Relaxed surfaces of PdAsSb (P213)

Miller indices refer to the conventional cell with roughly a = 6.3 Å. A slab's termination, or an adsorbate's site, needn't be the most stable one. Unless it was free, the lattice is the bulk crystal's, which may come from another functional.

A (100) slab with H added as an adsorbate (8 As, 1 H, 8 Pd and 8 Sb atoms), relaxed in r2SCAN with the first 12 atoms held:
25
Lattice="6.2794 0 0 0 6.2794 0 0 0 25.2422" pbc="T T F"
Sb 0.444 2.47 6.046
As 3.562 3.842 6.275
Pd 1.407 4.788 6.825
Pd 4.443 1.674 7.064
As 2.127 0.833 7.313
Sb 5.282 5.507 7.386
As 5.783 2.403 9.066
Sb 2.625 3.911 9.058
Pd 1.734 1.492 9.746
Pd 5.012 4.697 9.918
Sb 4.206 0.86 10.514
As 1.052 5.475 10.522
Sb 1.068 2.286 12.217
As 4.167 3.917 12.175
Pd 1.868 4.738 12.874
Pd 4.9 1.635 12.994
Sb 5.695 5.453 13.593
As 2.642 0.763 13.684
As 5.581 2.293 15.412
Sb 2.451 3.918 15.359
Pd 1.623 1.484 15.869
Pd 4.87 4.652 15.974
As 0.8 5.535 16.625
Sb 3.946 0.703 16.785
H 1.061 5.253 18.096

A (100) slab with H added as an adsorbate (8 As, 1 H, 8 Pd and 8 Sb atoms), relaxed in r2SCAN with the first 12 atoms held:
25
Lattice="6.2794 0 0 0 6.2794 0 0 0 25.2422" pbc="T T F"
Sb 0.444 2.47 6.046
As 3.562 3.842 6.275
Pd 1.407 4.788 6.825
Pd 4.443 1.674 7.064
As 2.127 0.833 7.313
Sb 5.282 5.507 7.386
As 5.783 2.403 9.066
Sb 2.625 3.911 9.058
Pd 1.734 1.492 9.746
Pd 5.012 4.697 9.918
Sb 4.206 0.86 10.514
As 1.052 5.475 10.522
Sb 1.054 2.31 12.19
As 4.204 3.962 12.219
Pd 1.895 4.738 12.828
Pd 4.877 1.652 13.015
As 2.604 0.775 13.615
Sb 5.786 5.509 13.671
As 5.494 2.352 15.392
Sb 2.328 3.942 15.381
Pd 1.488 1.501 15.831
Pd 4.763 4.655 15.979
As 0.645 5.591 16.584
Sb 3.841 0.732 16.673
H 4.109 1.083 18.332

A (100) slab with CO added as an adsorbate (8 As, 1 C, 1 O, 8 Pd and 8 Sb atoms), relaxed in r2SCAN with the first 12 atoms held:
26
Lattice="6.2794 0 0 0 6.2794 0 0 0 25.2422" pbc="T T F"
Sb 0.444 2.47 6.046
As 3.562 3.842 6.275
Pd 1.407 4.788 6.825
Pd 4.443 1.674 7.064
As 2.127 0.833 7.313
Sb 5.282 5.507 7.386
As 5.783 2.403 9.066
Sb 2.625 3.911 9.058
Pd 1.734 1.492 9.746
Pd 5.012 4.697 9.918
Sb 4.206 0.86 10.514
As 1.052 5.475 10.522
Sb 1.077 2.318 12.206
As 4.18 3.953 12.216
Pd 1.865 4.764 12.849
Pd 4.902 1.656 12.988
As 2.65 0.794 13.656
Sb 5.702 5.48 13.736
As 5.545 2.337 15.351
Sb 2.362 4.045 15.357
Pd 1.587 1.543 15.752
Pd 4.858 4.691 16.129
As 0.846 5.689 16.747
Sb 3.891 0.839 16.77
C 4.624 4.124 18.02
O 4.545 3.925 19.135

A (100) slab with CO added as an adsorbate (8 As, 1 C, 1 O, 8 Pd and 8 Sb atoms), relaxed in r2SCAN with the first 12 atoms held:
26
Lattice="6.2794 0 0 0 6.2794 0 0 0 25.2422" pbc="T T F"
Sb 0.444 2.47 6.046
As 3.562 3.842 6.275
Pd 1.407 4.788 6.825
Pd 4.443 1.674 7.064
As 2.127 0.833 7.313
Sb 5.282 5.507 7.386
As 5.783 2.403 9.066
Sb 2.625 3.911 9.058
Pd 1.734 1.492 9.746
Pd 5.012 4.697 9.918
Sb 4.206 0.86 10.514
As 1.052 5.475 10.522
Sb 1.071 2.281 12.232
As 4.195 3.945 12.218
Pd 1.876 4.722 12.821
Pd 4.877 1.65 12.997
As 2.649 0.729 13.672
Sb 5.77 5.513 13.682
As 5.26 2.313 15.433
Sb 2.143 3.911 15.351
Pd 1.297 1.47 15.666
Pd 4.54 4.632 15.916
As 0.417 5.583 16.448
Sb 3.575 0.666 16.686
C 1.422 3.294 18.919
O 0.624 2.761 19.512

A (100) slab (8 As, 8 Pd and 8 Sb atoms), relaxed in r2SCAN with the first 12 atoms held:
24
Lattice="6.2794 0 0 0 6.2794 0 0 0 25.2422" pbc="T T F"
Sb 0.444 2.47 6.046
As 3.562 3.842 6.275
Pd 1.407 4.788 6.825
Pd 4.443 1.674 7.064
As 2.127 0.833 7.313
Sb 5.282 5.507 7.386
As 5.783 2.403 9.066
Sb 2.625 3.911 9.058
Pd 1.734 1.492 9.746
Pd 5.012 4.697 9.918
Sb 4.206 0.86 10.514
As 1.052 5.475 10.522
Sb 1.066 2.282 12.232
As 4.19 3.949 12.222
Pd 1.871 4.722 12.825
Pd 4.87 1.652 12.993
As 2.64 0.732 13.675
Sb 5.763 5.515 13.684
As 5.252 2.318 15.423
Sb 2.131 3.912 15.358
Pd 1.284 1.469 15.67
Pd 4.531 4.638 15.914
As 0.408 5.584 16.461
Sb 3.566 0.674 16.677
